Relaxed surfaces of Li3N16Mo4Si4Ti3 (P-3m1)

Miller indices refer to the conventional cell with roughly a = 2.9 Å, c = 40.7 Å. A slab's termination, or an adsorbate's site, needn't be the most stable one. Unless it was free, the lattice is the bulk crystal's, which may come from another functional.

A (0001) slab (3 Li, 4 Mo, 16 N, 4 Si and 3 Ti atoms), relaxed in RPBE with the first 24 atoms held:
30
Lattice="2.921 0 0 -1.4605 2.5297 0 0 0 52.2769" pbc="T T F"
Mo 0 0 10.87
N 1.461 0.843 12.071
Li 0 1.686 13.364
N 0 0 14.887
Ti 1.461 0.843 15.86
N 0 1.686 17.244
Ti 0 0 18.483
N 1.461 0.843 19.722
Ti 0 1.686 21.105
N 0 0 22.079
Li 1.461 0.843 23.601
N 0 1.686 24.895
Mo 0 0 26.096
N 0 1.686 27.352
Si 0 1.686 29.103
N 1.461 0.843 29.616
N 0 0 32.72
Si 1.461 0.843 33.23
N 1.461 0.843 34.983
Mo 0 1.686 36.243
N 1.461 0.843 37.426
Li 0 0 38.824
N 0 1.686 40.221
Mo 1.461 0.843 41.404
N 0 1.686 7.33
Si 1.461 0.843 7.848
N 1.461 0.843 9.606
N 0 1.686 42.673
Si 0 1.686 44.431
N 0 0 44.949

A (0001) slab with H added as an adsorbate (1 H, 9 Li, 12 Mo, 48 N, 12 Si and 9 Ti atoms), relaxed in RPBE with the first 81 atoms held:
91
Lattice="0 5.0593 0 -4.3815 2.5297 0 0 0 52.2769" pbc="T T F"
N -2.921 1.686 6.08
N 0 1.686 6.08
N -1.461 4.216 6.08
Si -1.461 0.843 6.598
Si -2.921 3.373 6.598
Si 0 3.373 6.598
N -1.461 0.843 8.356
N -2.921 3.373 8.356
N 0 3.373 8.356
Mo 0 0 9.62
Mo -1.461 2.53 9.62
Mo -2.921 5.059 9.62
N -1.461 0.843 10.821
N -2.921 3.373 10.821
N 0 3.373 10.821
Li -2.921 1.686 12.114
Li 0 1.686 12.114
Li -1.461 4.216 12.114
N 0 0 13.637
N -1.461 2.53 13.637
N -2.921 5.059 13.637
Ti -1.461 0.843 14.61
Ti -2.921 3.373 14.61
Ti 0 3.373 14.61
N -2.921 1.686 15.994
N 0 1.686 15.994
N -1.461 4.216 15.994
Ti 0 0 17.233
Ti -1.461 2.53 17.233
Ti -2.921 5.059 17.233
N -1.461 0.843 18.472
N -2.921 3.373 18.472
N 0 3.373 18.472
Ti -2.921 1.686 19.855
Ti 0 1.686 19.855
Ti -1.461 4.216 19.855
N 0 0 20.829
N -1.461 2.53 20.829
N -2.921 5.059 20.829
Li -1.461 0.843 22.351
Li -2.921 3.373 22.351
Li 0 3.373 22.351
N -2.921 1.686 23.645
N 0 1.686 23.645
N -1.461 4.216 23.645
Mo 0 0 24.846
Mo -1.461 2.53 24.846
Mo -2.921 5.059 24.846
N -2.921 1.686 26.102
N 0 1.686 26.102
N -1.461 4.216 26.102
Si -2.921 1.686 27.853
Si 0 1.686 27.853
Si -1.461 4.216 27.853
N -1.461 0.843 28.366
N -2.921 3.373 28.366
N 0 3.373 28.366
N 0 0 31.47
N -1.461 2.53 31.47
N -2.921 5.059 31.47
Si -1.461 0.843 31.98
Si -2.921 3.373 31.98
Si 0 3.373 31.98
N -1.461 0.843 33.733
N -2.921 3.373 33.733
N 0 3.373 33.733
Mo -2.921 1.686 34.993
Mo 0 1.686 34.993
Mo -1.461 4.216 34.993
N -1.461 0.843 36.176
N -2.921 3.373 36.176
N 0 3.373 36.176
Li 0 0 37.574
Li -1.461 2.53 37.574
Li -2.921 5.059 37.574
N -2.921 1.686 38.971
N 0 1.686 38.971
N -1.461 4.216 38.971
Mo -1.461 0.843 40.154
Mo -2.921 3.373 40.154
Mo 0 3.373 40.154
N -2.939 1.697 41.445
N 0 1.666 41.445
N -1.443 4.226 41.445
Si -2.855 1.648 43.119
Si 0 1.763 43.119
Si -1.527 4.178 43.119
N 0 0 43.787
N -1.461 2.53 43.777
N -2.921 5.059 43.777
H 0 0 44.817

A (0001) slab with H added as an adsorbate (1 H, 9 Li, 12 Mo, 48 N, 12 Si and 9 Ti atoms), relaxed in RPBE with the first 81 atoms held:
91
Lattice="0 5.0593 0 -4.3815 2.5297 0 0 0 52.2769" pbc="T T F"
N 0 0 6.078
N -1.461 2.53 6.078
N -2.921 5.059 6.078
Si -2.921 1.686 6.596
Si 0 1.686 6.596
Si -1.461 4.216 6.596
N -2.921 1.686 8.354
N 0 1.686 8.354
N -1.461 4.216 8.354
Mo -1.461 0.843 9.623
Mo -2.921 3.373 9.623
Mo 0 3.373 9.623
N -2.921 1.686 10.806
N 0 1.686 10.806
N -1.461 4.216 10.806
Li 0 0 12.203
Li -1.461 2.53 12.203
Li -2.921 5.059 12.203
N -1.461 0.843 13.601
N -2.921 3.373 13.601
N 0 3.373 13.601
Mo -2.921 1.686 14.784
Mo 0 1.686 14.784
Mo -1.461 4.216 14.784
N -1.461 0.843 16.044
N -2.921 3.373 16.044
N 0 3.373 16.044
Si -1.461 0.843 17.797
Si -2.921 3.373 17.797
Si 0 3.373 17.797
N 0 0 18.306
N -1.461 2.53 18.306
N -2.921 5.059 18.306
N -1.461 0.843 21.411
N -2.921 3.373 21.411
N 0 3.373 21.411
Si -2.921 1.686 21.924
Si 0 1.686 21.924
Si -1.461 4.216 21.924
N -2.921 1.686 23.675
N 0 1.686 23.675
N -1.461 4.216 23.675
Mo 0 0 24.931
Mo -1.461 2.53 24.931
Mo -2.921 5.059 24.931
N -2.921 1.686 26.132
N 0 1.686 26.132
N -1.461 4.216 26.132
Li -1.461 0.843 27.426
Li -2.921 3.373 27.426
Li 0 3.373 27.426
N 0 0 28.948
N -1.461 2.53 28.948
N -2.921 5.059 28.948
Ti -2.921 1.686 29.921
Ti 0 1.686 29.921
Ti -1.461 4.216 29.921
N -1.461 0.843 31.305
N -2.921 3.373 31.305
N 0 3.373 31.305
Ti 0 0 32.544
Ti -1.461 2.53 32.544
Ti -2.921 5.059 32.544
N -2.921 1.686 33.783
N 0 1.686 33.783
N -1.461 4.216 33.783
Ti -1.461 0.843 35.167
Ti -2.921 3.373 35.167
Ti 0 3.373 35.167
N 0 0 36.14
N -1.461 2.53 36.14
N -2.921 5.059 36.14
Li -2.921 1.686 37.662
Li 0 1.686 37.662
Li -1.461 4.216 37.662
N -1.461 0.843 38.956
N -2.921 3.373 38.956
N 0 3.373 38.956
Mo 0 0 40.157
Mo -1.461 2.53 40.157
Mo -2.921 5.059 40.157
N -1.443 0.853 41.444
N -2.938 3.383 41.444
N 0 3.353 41.444
Si -2.855 3.335 43.117
Si 0 3.449 43.117
Si -1.527 5.864 43.117
N -2.921 1.686 43.774
N 0 1.686 43.784
N -1.461 4.216 43.774
H 0 1.686 44.814
